Relaxed surfaces of InSb (F-43m)

Miller indices refer to the conventional cell with roughly a = 6.5 Å. A slab's termination, or an adsorbate's site, needn't be the most stable one. Unless it was free, the lattice is the bulk crystal's, which may come from another functional.

A (110) slab (7 In and 7 Sb atoms), relaxed in PBEsol:
14
Lattice="4.6094 0 0 0 6.5187 0 0 0 28.1682" pbc="T T F"
Sb 2.305 1.756 6.885
In 0 0.397 7.735
In 2.305 3.12 9.37
Sb 0 4.761 9.515
Sb 2.305 1.556 11.75
In 0 6.434 11.801
In 2.305 3.159 14.084
Sb 0 4.79 14.084
Sb 2.305 1.556 16.418
In 0 6.434 16.367
Sb 0 4.761 18.653
In 2.305 3.12 18.798
In 0 0.397 20.433
Sb 2.305 1.756 21.284

A (311) slab (16 In and 16 Sb atoms), relaxed in PBEsol with the first 12 atoms held:
32
Lattice="7.9837 0 0 2.6612 8.8263 0 0 0 28.5896" pbc="T T F"
Sb 6.653 2.808 11.592
Sb 7.984 7.222 11.592
In 5.322 0.802 13.066
In 6.653 5.216 13.066
Sb 2.661 1.605 13.558
Sb 3.992 6.018 13.558
In 2.661 4.012 15.032
In 3.992 8.425 15.032
Sb 6.653 0.401 15.523
Sb 7.984 4.814 15.523
In 6.653 2.808 16.997
In 7.984 7.222 16.997
Sb 5.057 0.863 7.381
Sb 6.343 5.304 7.391
In 8.527 3.698 7.897
In 7.753 0.955 7.96
In 5.313 3.187 9.036
In 6.85 7.56 9.003
Sb 2.691 4.049 9.682
Sb 4.141 8.374 9.684
In 1.355 2.002 11.107
In 2.653 6.466 11.104
Sb 5.336 8.083 17.442
Sb 3.977 3.574 17.608
In 4.324 6.013 19.022
In 2.718 1.499 19.146
Sb 9.556 6.767 19.349
Sb 7.938 2.418 19.548
In 6.122 0.408 20.395
In 7.589 5.099 20.405
Sb 3.629 0.395 21.64
Sb 5.483 6.469 21.609

A (100) slab (10 In and 10 Sb atoms), relaxed in PBEsol:
20
Lattice="6.5187 0 0 0 6.5187 0 0 0 30.6367" pbc="T T F"
In 0 0 8.605
Sb 1.915 1.912 8.688
Sb 4.604 4.607 8.688
In 3.259 0 10.41
In 0 3.259 10.403
Sb 4.905 1.618 12.059
Sb 1.614 4.9 12.059
In 0 0 13.708
In 3.259 3.259 13.665
Sb 1.645 1.63 15.318
Sb 4.873 4.889 15.318
In 0 3.259 16.929
In 3.259 0 16.972
Sb 4.905 1.641 18.578
Sb 1.614 4.878 18.578
In 0 0 20.233
In 3.259 3.259 20.227
Sb 1.915 1.348 21.949
Sb 4.604 5.171 21.949
In 0 3.259 22.032

A (210) slab (22 In and 22 Sb atoms), relaxed in PBEsol:
44
Lattice="6.5187 0 0 0 14.5762 0 0 0 30.3738" pbc="T T F"
Sb 5.614 2.916 7.465
Sb 4.849 12.507 8.312
Sb 1.21 4.683 8.401
In 6.227 0.397 8.598
In 1.79 7.745 8.823
In 3.416 3.082 9.35
In 6.159 10.434 9.716
Sb 4.844 7.891 9.787
Sb 1.953 0.775 10.204
In 3.44 13.022 10.733
In 0.037 5.755 10.814
Sb 1.783 10.848 11.51
Sb 4.9 3.675 11.693
In 3.455 8.618 12.162
In 0.133 1.505 12.278
Sb 1.7 6.551 12.983
Sb 5.011 13.851 12.95
In 0.122 11.671 13.671
In 3.301 4.402 13.87
Sb 4.996 9.466 14.367
Sb 1.725 2.171 14.516
In 3.418 0 15.187
In 0.085 7.288 15.187
Sb 1.725 12.405 15.857
Sb 4.996 5.111 16.006
In 3.301 10.174 16.504
In 0.122 2.905 16.703
Sb 5.011 0.725 17.423
Sb 1.7 8.025 17.39
In 0.133 13.071 18.096
In 3.455 5.959 18.212
Sb 4.9 10.902 18.681
Sb 1.783 3.729 18.864
In 3.44 1.554 19.64
In 0.037 8.821 19.559
Sb 1.953 13.801 20.17
Sb 4.844 6.685 20.587
In 6.159 4.142 20.657
In 3.416 11.494 21.024
In 1.79 6.831 21.55
In 6.227 14.179 21.776
Sb 1.21 9.893 21.973
Sb 4.849 2.069 22.062
Sb 5.614 11.66 22.909
